Relaxed structures from a DFT study of Al on Ir's site at the 1/2⟨110⟩ edge dislocation in Ir (Fm-3m)

They can include metastable forms and reference structures, such as a clean host or a free molecule. Learned potentials proposed many of the starting structures, and made any amorphous part.

The defect in the dipole's cell (AlIr743), relaxed in PBEsol with the first 502 atoms held:
744
Lattice="42.242 0 0 0.0701 26.5451 2.3458 0 0 9.383" pbc="T T T"
Ir 19.674 1.133 0.743
Ir 2.668 1.22 0.73
Ir 16.853 1.278 0.72
Ir 5.489 1.352 0.706
Ir 8.315 1.439 0.677
Ir 11.181 1.449 0.669
Ir 14.026 1.4 0.69
Ir 28.224 7.383 0.734
Ir 25.526 7.457 0.736
Ir 22.84 7.565 0.741
Ir 41.702 7.654 0.747
Ir 30.897 0.72 0.81
Ir 33.708 0.748 0.805
Ir 28.086 0.762 0.802
Ir 36.507 0.834 0.788
Ir 25.286 0.861 0.784
Ir 22.484 0.992 0.763
Ir 39.303 0.955 0.769
Ir 42.103 1.085 0.75
Ir 20.177 7.7 0.76
Ir 2.107 7.796 0.775
Ir 17.555 7.863 0.803
Ir 4.707 7.96 0.83
Ir 7.276 8.044 0.896
Ir 9.841 8.022 0.949
Ir 12.414 8.031 0.931
Ir 14.977 8.009 0.867
Ir 6.8 3.602 1.431
Ir 9.733 3.622 1.377
Ir 12.665 3.618 1.392
Ir 26.747 3.003 1.547
Ir 23.969 3.109 1.533
Ir 37.836 3.08 1.538
Ir 21.181 3.238 1.515
Ir 40.616 3.198 1.523
Ir 1.162 3.329 1.503
Ir 18.383 3.382 1.49
Ir 3.962 3.468 1.474
Ir 15.565 3.534 1.456
Ir 24.257 9.728 1.515
Ir 21.604 9.854 1.529
Ir 21.813 16.566 1.547
Ir 29.52 2.937 1.554
Ir 32.292 2.931 1.555
Ir 35.063 2.984 1.55
Ir 18.97 10.005 1.554
Ir 3.313 10.1 1.57
Ir 5.931 10.223 1.606
Ir 13.737 10.248 1.623
Ir 16.351 10.158 1.589
Ir 8.541 10.271 1.633
Ir 11.137 10.272 1.638
Ir 19.172 16.71 1.567
Ir 16.514 16.827 1.579
Ir 5.818 16.881 1.584
Ir 8.494 16.936 1.588
Ir 11.169 16.945 1.59
Ir 13.844 16.908 1.586
Ir 8.284 5.759 2.011
Ir 11.192 5.761 1.983
Ir 14.15 5.728 2.069
Ir 17.116 5.632 2.23
Ir 5.264 5.703 2.182
Ir 30.916 5.138 2.314
Ir 25.435 5.249 2.306
Ir 28.178 5.171 2.312
Ir 33.652 5.159 2.313
Ir 36.393 5.227 2.308
Ir 39.138 5.327 2.3
Ir 22.684 5.359 2.296
Ir 41.892 5.447 2.288
Ir 19.923 5.49 2.277
Ir 2.424 5.579 2.26
Ir 22.99 12.017 2.301
Ir 20.355 12.164 2.323
Ir 23.235 18.714 2.306
Ir 20.597 18.867 2.339
Ir 21.048 25.434 2.341
Ir 40.864 25.39 2.347
Ir 1.424 25.523 2.329
Ir 4.221 25.648 2.309
Ir 18.241 25.573 2.321
Ir 7.017 25.749 2.291
Ir 15.44 25.696 2.301
Ir 9.823 25.798 2.282
Ir 12.638 25.779 2.285
Ir 17.726 12.317 2.352
Ir 4.569 12.395 2.368
Ir 15.094 12.433 2.383
Ir 7.204 12.476 2.398
Ir 9.835 12.503 2.415
Ir 12.462 12.49 2.409
Ir 17.926 18.993 2.353
Ir 4.428 19.056 2.357
Ir 7.128 19.131 2.358
Ir 15.235 19.091 2.356
Ir 9.832 19.166 2.358
Ir 12.534 19.152 2.358
Ir 26.69 25.154 2.39
Ir 23.864 25.29 2.364
Ir 6.901 1.404 3.036
Ir 12.611 1.437 3.022
Ir 9.741 1.451 3.015
Ir 26.686 0.806 3.139
Ir 35.109 0.785 3.143
Ir 23.885 0.924 3.119
Ir 37.904 0.892 3.124
Ir 40.702 1.019 3.105
Ir 21.08 1.062 3.099
Ir 1.263 1.153 3.086
Ir 18.266 1.205 3.077
Ir 4.078 1.289 3.065
Ir 15.44 1.345 3.052
Ir 26.874 7.415 3.08
Ir 24.181 7.507 3.083
Ir 21.505 7.63 3.094
Ir 0.788 7.722 3.104
Ir 18.86 7.777 3.123
Ir 3.413 7.877 3.145
Ir 21.742 14.33 3.109
Ir 19.109 14.479 3.132
Ir 16.465 14.604 3.149
Ir 19.435 21.139 3.143
Ir 2.979 21.211 3.135
Ir 5.723 21.307 3.128
Ir 13.938 21.339 3.125
Ir 16.682 21.254 3.132
Ir 8.463 21.368 3.123
Ir 11.2 21.38 3.123
Ir 29.49 0.733 3.153
Ir 32.305 0.725 3.155
Ir 16.264 7.949 3.179
Ir 5.994 8.019 3.209
Ir 13.695 8.034 3.247
Ir 5.849 14.661 3.157
Ir 8.505 14.715 3.168
Ir 11.159 14.723 3.171
Ir 13.813 14.687 3.163
Ir 25.017 20.865 3.222
Ir 22.2 21.005 3.166
Ir 8.557 8.041 3.273
Ir 11.129 8.018 3.297
Ir 8.262 3.624 3.741
Ir 11.193 3.619 3.722
Ir 19.783 3.308 3.849
Ir 2.56 3.398 3.836
Ir 5.374 3.54 3.803
Ir 16.979 3.456 3.82
Ir 14.134 3.597 3.773
Ir 30.906 2.926 3.9
Ir 28.134 2.964 3.897
Ir 33.677 2.951 3.899
Ir 36.449 3.028 3.89
Ir 25.36 3.052 3.886
Ir 39.225 3.137 3.877
Ir 22.576 3.172 3.871
Ir 42.009 3.262 3.859
Ir 25.59 9.676 3.856
Ir 22.928 9.787 3.867
Ir 20.285 9.927 3.886
Ir 2.001 10.024 3.9
Ir 17.659 10.085 3.916
Ir 4.623 10.17 3.934
Ir 23.126 16.487 3.878
Ir 20.495 16.641 3.904
Ir 4.482 16.838 3.927
Ir 17.845 16.773 3.92
Ir 7.156 16.914 3.933
Ir 9.832 16.946 3.935
Ir 12.507 16.933 3.934
Ir 15.18 16.873 3.929
Ir 1.507 23.342 3.911
Ir 20.944 23.258 3.926
Ir 18.154 23.39 3.906
Ir 4.286 23.459 3.897
Ir 7.058 23.548 3.886
Ir 15.374 23.501 3.892
Ir 9.83 23.593 3.882
Ir 12.601 23.575 3.884
Ir 15.043 10.213 3.953
Ir 7.238 10.257 3.968
Ir 9.84 10.274 3.984
Ir 12.435 10.265 3.979
Ir 23.743 23.113 3.952
Ir 9.744 5.763 4.33
Ir 6.777 5.737 4.43
Ir 12.648 5.752 4.35
Ir 15.676 5.691 4.517
Ir 24.061 5.301 4.647
Ir 37.765 5.274 4.65
Ir 21.305 5.423 4.634
Ir 40.514 5.385 4.641
Ir 1.031 5.513 4.623
Ir 3.833 5.646 4.58
Ir 18.526 5.561 4.604
Ir 24.311 11.953 4.638
Ir 5.619 25.703 4.646
Ir 14.04 25.745 4.637
Ir 8.418 25.781 4.63
Ir 11.232 25.798 4.628
Ir 29.547 5.148 4.66
Ir 32.284 5.142 4.66
Ir 26.807 5.205 4.655
Ir 35.022 5.188 4.657
Ir 21.671 12.089 4.657
Ir 19.04 12.241 4.683
Ir 3.253 12.332 4.699
Ir 5.886 12.443 4.729
Ir 16.41 12.382 4.713
Ir 13.778 12.468 4.744
Ir 21.922 18.794 4.672
Ir 19.265 18.933 4.693
Ir 16.582 19.046 4.701
Ir 5.777 19.098 4.703
Ir 13.885 19.127 4.703
Ir 8.48 19.154 4.704
Ir 11.183 19.165 4.704
Ir 25.277 25.217 4.721
Ir 22.454 25.363 4.698
Ir 19.644 25.504 4.677
Ir 42.266 25.457 4.684
Ir 2.823 25.587 4.665
Ir 16.84 25.638 4.656
Ir 8.52 12.495 4.755
Ir 11.148 12.501 4.761
Ir 28.104 25.104 4.752
Ir 19.675 1.132 5.434
Ir 42.103 1.085 5.442
Ir 2.668 1.22 5.422
Ir 16.853 1.279 5.411
Ir 5.489 1.353 5.398
Ir 8.315 1.439 5.369
Ir 11.181 1.449 5.36
Ir 14.027 1.4 5.381
Ir 28.224 7.383 5.425
Ir 25.526 7.457 5.427
Ir 22.84 7.565 5.433
Ir 41.702 7.653 5.439
Ir 23.057 14.252 5.441
Ir 30.897 0.719 5.501
Ir 33.708 0.748 5.496
Ir 28.086 0.762 5.494
Ir 36.507 0.834 5.479
Ir 25.286 0.861 5.475
Ir 22.484 0.992 5.455
Ir 39.303 0.955 5.46
Ir 20.177 7.7 5.451
Ir 2.107 7.796 5.467
Ir 17.555 7.863 5.494
Ir 4.706 7.96 5.521
Ir 20.427 14.406 5.467
Ir 17.789 14.546 5.487
Ir 4.521 14.617 5.497
Ir 7.177 14.694 5.509
Ir 9.832 14.725 5.517
Ir 12.485 14.711 5.514
Ir 15.139 14.652 5.502
Ir 23.603 20.935 5.532
Ir 20.814 21.075 5.497
Ir 18.057 21.2 5.483
Ir 4.352 21.263 5.477
Ir 7.094 21.343 5.471
Ir 15.309 21.3 5.474
Ir 9.832 21.38 5.468
Ir 12.568 21.366 5.469
Ir 7.276 8.044 5.588
Ir 9.841 8.022 5.641
Ir 12.414 8.031 5.622
Ir 14.977 8.009 5.559
Ir 15.564 3.534 6.148
Ir 6.8 3.602 6.122
Ir 9.733 3.622 6.068
Ir 12.665 3.618 6.084
Ir 29.52 2.937 6.245
Ir 32.292 2.931 6.246
Ir 26.747 3.003 6.238
Ir 35.063 2.984 6.241
Ir 23.969 3.109 6.225
Ir 37.836 3.08 6.229
Ir 21.181 3.238 6.207
Ir 40.616 3.198 6.214
Ir 1.162 3.329 6.194
Ir 18.384 3.381 6.181
Ir 3.962 3.468 6.166
Ir 24.257 9.728 6.206
Ir 21.604 9.854 6.221
Ir 18.97 10.005 6.245
Ir 21.813 16.566 6.238
Ir 2.897 23.403 6.249
Ir 16.763 23.449 6.244
Ir 5.673 23.508 6.236
Ir 13.988 23.544 6.232
Ir 8.444 23.577 6.229
Ir 11.215 23.592 6.228
Ir 3.313 10.1 6.262
Ir 5.931 10.223 6.298
Ir 13.737 10.248 6.314
Ir 16.351 10.158 6.28
Ir 8.541 10.271 6.324
Ir 11.137 10.272 6.33
Ir 19.172 16.71 6.259
Ir 16.514 16.827 6.271
Ir 5.818 16.881 6.276
Ir 8.494 16.936 6.28
Ir 11.169 16.945 6.281
Ir 13.844 16.908 6.277
Ir 25.15 23.037 6.315
Ir 22.343 23.187 6.283
Ir 19.548 23.326 6.261
Ir 8.284 5.759 6.702
Ir 11.192 5.761 6.675
Ir 14.15 5.728 6.76
Ir 17.116 5.632 6.922
Ir 5.264 5.703 6.873
Ir 30.916 5.138 7.006
Ir 25.435 5.249 6.998
Ir 28.178 5.17 7.004
Ir 33.652 5.159 7.005
Ir 36.393 5.227 7
Ir 39.138 5.327 6.992
Ir 22.684 5.359 6.987
Ir 41.892 5.447 6.98
Ir 19.923 5.49 6.968
Ir 2.424 5.579 6.952
Ir 22.99 12.017 6.993
Ir 20.355 12.164 7.015
Ir 17.726 12.317 7.043
Ir 23.235 18.714 6.997
Ir 20.597 18.867 7.031
Ir 17.926 18.993 7.044
Ir 4.428 19.056 7.048
Ir 7.128 19.131 7.049
Ir 15.235 19.091 7.048
Ir 9.832 19.166 7.05
Ir 12.534 19.152 7.049
Ir 21.048 25.434 7.033
Ir 40.864 25.39 7.039
Ir 1.424 25.523 7.02
Ir 4.221 25.648 7.001
Ir 18.241 25.573 7.013
Ir 7.017 25.749 6.983
Ir 15.441 25.696 6.992
Ir 9.823 25.798 6.973
Ir 12.638 25.779 6.977
Ir 4.569 12.395 7.059
Ir 15.094 12.433 7.075
Ir 7.204 12.476 7.089
Ir 9.835 12.503 7.106
Ir 12.462 12.49 7.101
Ir 26.691 25.154 7.082
Ir 23.864 25.29 7.055
Ir 15.44 1.345 7.743
Ir 6.901 1.405 7.728
Ir 12.611 1.437 7.714
Ir 9.741 1.451 7.706
Ir 29.49 0.733 7.845
Ir 32.305 0.726 7.846
Ir 26.686 0.806 7.831
Ir 35.109 0.785 7.834
Ir 23.885 0.924 7.811
Ir 37.904 0.892 7.816
Ir 40.702 1.019 7.797
Ir 21.08 1.062 7.791
Ir 1.264 1.153 7.778
Ir 18.266 1.205 7.769
Ir 4.078 1.289 7.756
Ir 26.874 7.415 7.772
Ir 24.181 7.507 7.775
Ir 21.505 7.63 7.786
Ir 0.788 7.722 7.796
Ir 18.86 7.777 7.815
Ir 3.413 7.877 7.837
Ir 21.742 14.33 7.801
Ir 19.109 14.479 7.824
Ir 16.465 14.604 7.841
Ir 5.849 14.661 7.849
Ir 19.435 21.139 7.835
Ir 2.979 21.211 7.827
Ir 5.723 21.307 7.819
Ir 13.938 21.339 7.817
Ir 16.682 21.254 7.824
Ir 8.463 21.368 7.815
Ir 11.2 21.38 7.814
Ir 16.264 7.949 7.87
Ir 5.994 8.019 7.9
Ir 13.695 8.034 7.938
Ir 8.505 14.715 7.86
Ir 11.159 14.723 7.863
Ir 13.813 14.687 7.855
Ir 25.017 20.865 7.913
Ir 22.2 21.005 7.857
Ir 8.558 8.041 7.964
Ir 11.129 8.018 7.988
Ir 8.262 3.625 8.433
Ir 11.194 3.619 8.413
Ir 19.783 3.308 8.541
Ir 2.56 3.398 8.527
Ir 5.374 3.54 8.494
Ir 16.979 3.456 8.511
Ir 14.134 3.597 8.465
Ir 25.59 9.676 8.547
Ir 30.906 2.926 8.592
Ir 28.134 2.964 8.589
Ir 33.677 2.951 8.591
Ir 36.449 3.028 8.582
Ir 25.359 3.052 8.578
Ir 39.225 3.137 8.568
Ir 22.576 3.172 8.562
Ir 42.009 3.262 8.551
Ir 22.928 9.787 8.558
Ir 20.285 9.927 8.577
Ir 2.001 10.024 8.591
Ir 17.659 10.085 8.608
Ir 4.623 10.17 8.625
Ir 15.043 10.213 8.644
Ir 23.126 16.487 8.569
Ir 20.495 16.641 8.596
Ir 4.482 16.838 8.619
Ir 17.845 16.773 8.612
Ir 7.156 16.914 8.624
Ir 9.832 16.946 8.627
Ir 12.507 16.933 8.625
Ir 15.18 16.873 8.62
Ir 23.743 23.113 8.644
Ir 1.507 23.342 8.603
Ir 20.944 23.258 8.617
Ir 18.154 23.39 8.598
Ir 4.286 23.459 8.588
Ir 7.058 23.548 8.577
Ir 15.374 23.501 8.583
Ir 9.83 23.593 8.574
Ir 12.601 23.575 8.575
Ir 7.238 10.257 8.659
Ir 9.84 10.274 8.675
Ir 12.435 10.265 8.671
Ir 9.744 5.764 9.022
Ir 12.648 5.752 9.041
Ir 6.776 5.737 9.122
Ir 15.676 5.691 9.209
Ir 26.807 5.205 9.347
Ir 35.022 5.188 9.348
Ir 24.061 5.301 9.339
Ir 37.765 5.274 9.342
Ir 21.305 5.423 9.326
Ir 40.515 5.385 9.332
Ir 1.031 5.513 9.315
Ir 3.833 5.646 9.271
Ir 18.526 5.561 9.295
Ir 24.311 11.953 9.33
Ir 21.671 12.089 9.349
Ir 16.84 25.638 9.348
Ir 5.619 25.703 9.337
Ir 14.04 25.745 9.329
Ir 8.418 25.781 9.322
Ir 11.232 25.798 9.319
Ir 29.547 5.148 9.351
Ir 32.284 5.142 9.352
Ir 19.04 12.241 9.374
Ir 3.253 12.332 9.39
Ir 5.886 12.443 9.421
Ir 16.41 12.382 9.404
Ir 8.52 12.495 9.446
Ir 13.777 12.468 9.436
Ir 21.922 18.794 9.363
Ir 19.265 18.933 9.385
Ir 16.582 19.046 9.392
Ir 5.777 19.098 9.395
Ir 13.885 19.127 9.395
Ir 8.48 19.154 9.395
Ir 11.183 19.165 9.395
Ir 28.104 25.105 9.444
Ir 25.277 25.217 9.413
Ir 22.454 25.363 9.389
Ir 19.644 25.504 9.369
Ir 42.266 25.457 9.375
Ir 2.823 25.587 9.356
Ir 11.148 12.501 9.452
Ir 23.057 14.252 10.132
Ir 20.427 14.406 10.159
Ir 17.789 14.546 10.179
Ir 4.521 14.617 10.188
Ir 7.177 14.694 10.201
Ir 9.832 14.725 10.209
Ir 12.485 14.711 10.206
Ir 15.139 14.652 10.194
Ir 23.603 20.935 10.224
Ir 20.814 21.075 10.189
Ir 18.057 21.2 10.175
Ir 4.352 21.263 10.168
Ir 7.094 21.343 10.162
Ir 15.309 21.3 10.166
Ir 9.832 21.38 10.16
Ir 12.568 21.366 10.161
Ir 2.897 23.403 10.941
Ir 16.763 23.449 10.936
Ir 5.673 23.508 10.928
Ir 13.988 23.544 10.924
Ir 8.444 23.577 10.92
Ir 11.215 23.592 10.92
Ir 25.15 23.037 11.006
Ir 22.343 23.187 10.975
Ir 19.548 23.326 10.952
Ir 30.926 7.353 0.733
Ir 33.63 7.372 0.733
Ir 36.332 7.435 0.734
Ir 39.026 7.532 0.736
Ir 32.28 16.243 1.45
Ir 26.925 9.634 1.507
Ir 29.598 9.582 1.503
Ir 32.273 9.573 1.503
Ir 34.949 9.619 1.505
Ir 37.621 9.695 1.512
Ir 40.283 9.813 1.523
Ir 0.685 9.95 1.541
Ir 27.064 16.293 1.476
Ir 29.661 16.252 1.453
Al 34.855 16.272 1.468
Ir 24.44 16.408 1.514
Ir 37.441 16.371 1.508
Ir 40.093 16.52 1.541
Ir 0.48 16.662 1.563
Ir 3.145 16.787 1.577
Ir 30.962 18.504 2.135
Ir 25.826 18.546 2.246
Ir 28.393 18.486 2.18
Ir 33.537 18.459 2.178
Ir 36.085 18.521 2.231
Ir 28.29 11.824 2.271
Ir 30.945 11.797 2.264
Ir 33.599 11.811 2.27
Ir 25.636 11.898 2.284
Ir 36.251 11.872 2.282
Ir 38.901 11.98 2.295
Ir 41.543 12.115 2.315
Ir 1.937 12.261 2.339
Ir 38.68 18.665 2.3
Ir 41.313 18.823 2.338
Ir 1.737 18.949 2.352
Ir 29.523 25.077 2.417
Ir 32.392 25.073 2.421
Ir 35.229 25.131 2.395
Ir 38.051 25.252 2.368
Ir 29.64 14.029 3.022
Ir 32.27 14.025 3.019
Ir 34.895 14.048 3.048
Ir 27.006 14.073 3.048
Ir 29.575 7.362 3.079
Ir 32.278 7.356 3.079
Ir 34.981 7.398 3.079
Ir 37.68 7.479 3.08
Ir 40.367 7.59 3.086
Ir 37.524 14.148 3.07
Ir 24.373 14.18 3.079
Ir 40.159 14.286 3.1
Ir 0.553 14.429 3.125
Ir 3.196 14.561 3.143
Ir 0.226 21.094 3.147
Ir 36.887 20.837 3.234
Ir 39.699 20.963 3.172
Ir 28.016 20.781 3.394
Ir 33.869 20.769 3.409
Ir 30.954 20.759 3.453
Ir 30.936 9.574 3.847
Ir 33.61 9.587 3.848
Ir 25.746 16.342 3.841
Ir 28.358 16.266 3.811
Ir 30.964 16.252 3.798
Ir 33.565 16.253 3.793
Ir 36.161 16.312 3.832
Ir 28.261 9.602 3.85
Ir 36.287 9.648 3.853
Ir 38.954 9.752 3.861
Ir 41.607 9.879 3.876
Ir 38.776 16.447 3.875
Ir 41.413 16.594 3.903
Ir 1.818 16.728 3.917
Ir 40.961 23.213 3.93
Ir 35.334 22.935 3.997
Ir 26.57 22.961 3.988
Ir 38.156 23.07 3.957
Ir 29.485 22.9 4.052
Ir 32.411 22.9 4.056
Ir 29.676 18.495 4.495
Ir 32.249 18.496 4.489
Ir 34.812 18.475 4.541
Ir 29.617 11.804 4.613
Ir 32.271 11.799 4.612
Ir 34.925 11.824 4.63
Ir 26.962 11.855 4.623
Ir 37.578 11.922 4.634
Ir 40.225 12.044 4.65
Ir 27.111 18.5 4.558
Ir 24.536 18.626 4.624
Ir 37.384 18.589 4.612
Ir 0.62 12.187 4.671
Ir 39.99 18.748 4.666
Ir 0.402 18.889 4.692
Ir 3.081 19.006 4.701
Ir 36.64 25.186 4.725
Ir 39.459 25.321 4.703
Ir 30.956 25.07 4.77
Ir 33.818 25.09 4.755
Ir 30.926 7.353 5.424
Ir 33.63 7.372 5.425
Ir 36.332 7.434 5.425
Ir 39.026 7.532 5.428
Ir 28.322 14.044 5.378
Ir 30.953 14.02 5.364
Ir 33.581 14.032 5.379
Ir 25.688 14.118 5.409
Ir 36.211 14.094 5.407
Ir 38.844 14.21 5.432
Ir 41.478 14.356 5.459
Ir 1.874 14.497 5.48
Ir 38.298 20.896 5.541
Ir 41.089 21.029 5.501
Ir 1.604 21.155 5.486
Ir 26.485 20.815 5.643
Ir 35.388 20.789 5.668
Ir 29.501 20.762 5.789
Ir 32.394 20.759 5.79
Ir 32.248 16.248 6.142
Ir 29.656 16.253 6.145
Ir 26.925 9.634 6.198
Ir 29.598 9.582 6.194
Ir 32.272 9.575 6.193
Ir 34.949 9.62 6.194
Ir 37.622 9.698 6.202
Ir 40.283 9.813 6.214
Ir 0.685 9.95 6.232
Ir 27.052 16.294 6.169
Ir 34.858 16.274 6.164
Ir 24.437 16.409 6.205
Ir 37.479 16.371 6.201
Ir 40.1 16.521 6.234
Ir 0.493 16.664 6.255
Ir 3.149 16.787 6.269
Ir 36.754 23.001 6.32
Ir 39.565 23.145 6.288
Ir 0.114 23.279 6.266
Ir 28.012 22.911 6.367
Ir 30.949 22.902 6.407
Ir 33.885 22.898 6.376
Ir 30.962 18.504 6.829
Ir 25.825 18.548 6.938
Ir 28.393 18.484 6.872
Ir 33.534 18.476 6.862
Ir 36.099 18.51 6.925
Ir 28.289 11.823 6.963
Ir 30.943 11.796 6.955
Ir 33.596 11.811 6.968
Ir 25.635 11.898 6.976
Ir 36.254 11.873 6.979
Ir 38.904 11.98 6.986
Ir 41.545 12.114 7.006
Ir 1.937 12.261 7.03
Ir 38.681 18.669 6.992
Ir 41.313 18.821 7.029
Ir 1.739 18.95 7.044
Ir 29.522 25.078 7.109
Ir 32.395 25.071 7.111
Ir 35.228 25.131 7.087
Ir 38.05 25.252 7.059
Ir 29.638 14.026 7.717
Ir 32.264 14.02 7.717
Ir 27.005 14.073 7.738
Ir 34.896 14.059 7.739
Ir 29.576 7.365 7.771
Ir 32.277 7.357 7.77
Ir 34.981 7.4 7.769
Ir 37.681 7.48 7.772
Ir 40.365 7.593 7.778
Ir 37.53 14.142 7.769
Ir 24.372 14.179 7.771
Ir 40.16 14.283 7.795
Ir 0.554 14.429 7.816
Ir 3.196 14.561 7.835
Ir 0.226 21.094 7.838
Ir 36.87 20.828 7.929
Ir 39.7 20.962 7.862
Ir 28.017 20.782 8.087
Ir 30.953 20.758 8.148
Ir 33.859 20.773 8.097
Ir 28.261 9.602 8.542
Ir 30.938 9.579 8.54
Ir 33.612 9.586 8.54
Ir 36.285 9.648 8.544
Ir 30.964 16.246 8.484
Ir 25.746 16.342 8.532
Ir 28.358 16.265 8.496
Ir 33.56 16.257 8.501
Ir 36.157 16.314 8.536
Ir 38.951 9.759 8.555
Ir 41.607 9.879 8.568
Ir 38.776 16.441 8.56
Ir 41.413 16.593 8.588
Ir 1.818 16.728 8.609
Ir 38.163 23.072 8.649
Ir 40.961 23.213 8.622
Ir 29.486 22.9 8.744
Ir 32.411 22.903 8.745
Ir 35.334 22.935 8.688
Ir 26.57 22.962 8.68
Ir 27.113 18.5 9.247
Ir 29.678 18.487 9.192
Ir 32.258 18.485 9.19
Ir 34.817 18.492 9.236
Ir 29.615 11.804 9.304
Ir 32.266 11.789 9.302
Ir 34.925 11.837 9.315
Ir 26.962 11.855 9.314
Ir 37.581 11.914 9.325
Ir 40.226 12.046 9.342
Ir 24.537 18.626 9.316
Ir 37.382 18.578 9.313
Ir 0.62 12.187 9.363
Ir 39.99 18.746 9.36
Ir 0.401 18.889 9.383
Ir 3.081 19.006 9.393
Ir 33.815 25.092 9.448
Ir 36.64 25.187 9.416
Ir 39.459 25.322 9.395
Ir 30.958 25.07 9.46
Ir 28.322 14.042 10.069
Ir 30.953 14.019 10.057
Ir 33.584 14.036 10.072
Ir 25.689 14.12 10.101
Ir 36.206 14.096 10.1
Ir 38.841 14.214 10.125
Ir 41.477 14.355 10.151
Ir 1.873 14.498 10.172
Ir 38.293 20.892 10.231
Ir 41.087 21.028 10.193
Ir 1.603 21.155 10.178
Ir 26.484 20.814 10.333
Ir 35.364 20.791 10.37
Ir 29.503 20.761 10.479
Ir 32.397 20.755 10.482
Ir 36.754 23.002 11.008
Ir 39.564 23.144 10.979
Ir 0.114 23.279 10.957
Ir 28.011 22.91 11.058
Ir 30.953 22.901 11.099
Ir 33.88 22.903 11.069
